Relaxed structures: P4/nmm Ta2Se(001) on P2/c NiWO4(010)

4 cells of Ta2Se(001) on 1 of NiWO4(010), with [110] along [001]; the film is strained by +2.7% and −4.3% in the plane and +1.5% along its normal. The learned potential PET-MAD placed the film on the substrate, for up to three pairs of terminations. DFT then relaxed up to 6 Å on each side of the interface, with the rest of the substrate held and the rest of the film rigid, and the same atoms of each slab alone.

The interface (16 Ni, 64 O, 16 Se, 32 Ta and 16 W atoms), relaxed in r2SCAN+rVV10:
144
Lattice="4.89 0 0 -0.0401 9.1138 0 0 0 56" pbc="T T F"
O 4.546 1.177 7.378
O 2.77 3.378 7.376
O 4.526 5.735 7.377
O 2.751 7.935 7.375
Ni 1.202 4.556 7.88
Ni 1.182 9.112 7.88
W 3.656 2.277 8.457
W 3.636 6.834 8.457
O 2.158 1.258 8.981
O 0.262 3.3 8.981
O 2.138 5.814 8.982
O 0.242 7.858 8.982
O 4.588 1.259 10.165
O 2.721 3.3 10.161
O 4.567 5.817 10.165
O 2.701 7.857 10.162
W 1.211 2.278 10.632
W 1.191 6.835 10.632
Ni 3.646 4.554 11.479
Ni 3.626 9.111 11.48
O 1.974 1.113 11.747
O 0.451 3.445 11.748
O 1.954 5.67 11.747
O 0.43 8.002 11.748
O 4.423 1.094 13.163
O 2.892 3.463 13.163
O 4.403 5.651 13.163
O 2.871 8.02 13.163
Ni 1.222 0 13.366
Ni 1.202 4.557 13.366
W 3.657 2.278 14.288
W 3.637 6.835 14.288
O 2.094 1.265 14.69
O 0.332 3.292 14.69
O 2.073 5.822 14.69
O 0.311 7.849 14.69
O 4.538 1.265 15.911
O 2.776 3.292 15.911
O 4.518 5.822 15.911
O 2.756 7.849 15.911
W 1.212 2.278 16.313
W 1.192 6.835 16.313
Ni 3.667 0 17.235
Ni 3.647 4.557 17.235
O 1.978 1.094 17.438
O 0.447 3.463 17.438
O 1.958 5.651 17.438
O 0.427 8.02 17.438
O 4.423 1.094 18.797
O 2.892 3.463 18.797
O 4.403 5.651 18.797
O 2.871 8.02 18.797
Ni 1.222 0 18.999
Ni 1.202 4.557 18.999
W 3.657 2.278 19.922
W 3.637 6.835 19.922
O 2.094 1.265 20.323
O 0.332 3.292 20.323
O 2.073 5.822 20.323
O 0.311 7.849 20.323
O 4.538 1.265 21.545
O 2.776 3.292 21.545
O 4.518 5.822 21.545
O 2.756 7.849 21.545
W 1.212 2.278 21.946
W 1.192 6.835 21.946
Ni 3.667 0 22.869
Ni 3.647 4.557 22.869
O 1.978 1.094 23.071
O 0.447 3.463 23.071
O 1.958 5.651 23.071
O 0.427 8.02 23.071
O 4.423 1.099 24.465
O 2.894 3.458 24.464
O 4.403 5.656 24.464
O 2.874 8.015 24.464
Ni 1.223 0 24.672
Ni 1.203 4.557 24.672
W 3.659 2.279 25.589
W 3.639 6.836 25.589
O 2.107 1.273 26.014
O 0.321 3.285 26.014
O 2.087 5.83 26.014
O 0.301 7.841 26.014
O 4.567 1.241 27.232
O 2.751 3.317 27.231
O 4.547 5.798 27.231
O 2.731 7.874 27.23
W 1.214 2.279 27.688
W 1.194 6.836 27.688
Ni 3.669 0 28.444
Ni 3.649 4.557 28.444
O 2.098 1.164 28.775
O 0.333 3.395 28.777
O 2.078 5.721 28.775
O 0.313 7.952 28.777
Se 0.004 1.146 31.199
Se 2.468 3.432 31.195
Se -0.016 5.703 31.199
Se 2.447 7.989 31.196
Ta 2.459 1.152 32.439
Ta 0.011 3.426 32.439
Ta 2.439 5.709 32.439
Ta -0.009 7.983 32.439
Ta 0.018 1.149 34.074
Ta 2.457 3.429 34.073
Ta -0.002 5.706 34.074
Ta 2.437 7.986 34.073
Ta 2.466 1.149 35.611
Ta 0.01 3.428 35.611
Ta 2.446 5.706 35.611
Ta -0.009 7.985 35.611
Ta 0.019 1.151 37.251
Ta 2.453 3.429 37.251
Ta -0.001 5.708 37.251
Ta 2.433 7.986 37.251
Se 2.464 1.149 38.499
Se 0.009 3.427 38.499
Se 2.444 5.706 38.499
Se -0.011 7.984 38.499
Se 0.02 1.15 41.313
Se 2.455 3.428 41.313
Se 0 5.707 41.313
Se 2.435 7.985 41.313
Ta 2.465 1.15 42.561
Ta 0.01 3.428 42.561
Ta 2.445 5.707 42.561
Ta -0.01 7.985 42.561
Ta 0.021 1.15 44.201
Ta 2.456 3.428 44.201
Ta 0.001 5.707 44.201
Ta 2.436 7.985 44.201
Ta 2.468 1.15 45.741
Ta 0.013 3.429 45.741
Ta 2.448 5.707 45.741
Ta -0.007 7.985 45.741
Ta 0.015 1.149 47.352
Ta 2.45 3.428 47.352
Ta -0.005 5.706 47.352
Ta 2.43 7.984 47.352
Se 2.462 1.151 48.592
Se 0.007 3.429 48.592
Se 2.442 5.708 48.592
Se -0.013 7.986 48.592

The strained slab of P4/nmm Ta2Se(001) alone (16 Se and 32 Ta atoms), relaxed in r2SCAN+rVV10:
48
Lattice="4.89 0 0 -0.0401 9.1138 0 0 0 30.72" pbc="T T F"
Se 0.025 1.15 6.661
Se 2.46 3.429 6.661
Se 0.005 5.707 6.661
Se 2.44 7.986 6.661
Ta 2.469 1.15 7.908
Ta 0.014 3.429 7.908
Ta 2.449 5.707 7.908
Ta -0.006 7.986 7.908
Ta 0.025 1.15 9.53
Ta 2.46 3.428 9.53
Ta 0.005 5.707 9.53
Ta 2.44 7.985 9.53
Ta 2.47 1.15 11.065
Ta 0.015 3.428 11.065
Ta 2.45 5.707 11.065
Ta -0.005 7.985 11.065
Ta 0.023 1.151 12.705
Ta 2.458 3.429 12.705
Ta 0.003 5.708 12.705
Ta 2.438 7.986 12.705
Se 2.469 1.149 13.954
Se 0.014 3.428 13.954
Se 2.449 5.706 13.954
Se -0.006 7.984 13.954
Se 0.025 1.15 16.767
Se 2.46 3.429 16.767
Se 0.005 5.707 16.767
Se 2.44 7.985 16.767
Ta 2.469 1.15 18.015
Ta 0.014 3.429 18.015
Ta 2.449 5.707 18.015
Ta -0.006 7.986 18.015
Ta 0.026 1.15 19.656
Ta 2.461 3.428 19.656
Ta 0.006 5.707 19.656
Ta 2.441 7.985 19.656
Ta 2.472 1.15 21.196
Ta 0.017 3.429 21.196
Ta 2.452 5.707 21.196
Ta -0.003 7.986 21.196
Ta 0.02 1.149 22.807
Ta 2.455 3.428 22.807
Ta 0 5.706 22.807
Ta 2.435 7.985 22.807
Se 2.467 1.151 24.046
Se 0.012 3.43 24.046
Se 2.447 5.708 24.046
Se -0.008 7.986 24.046
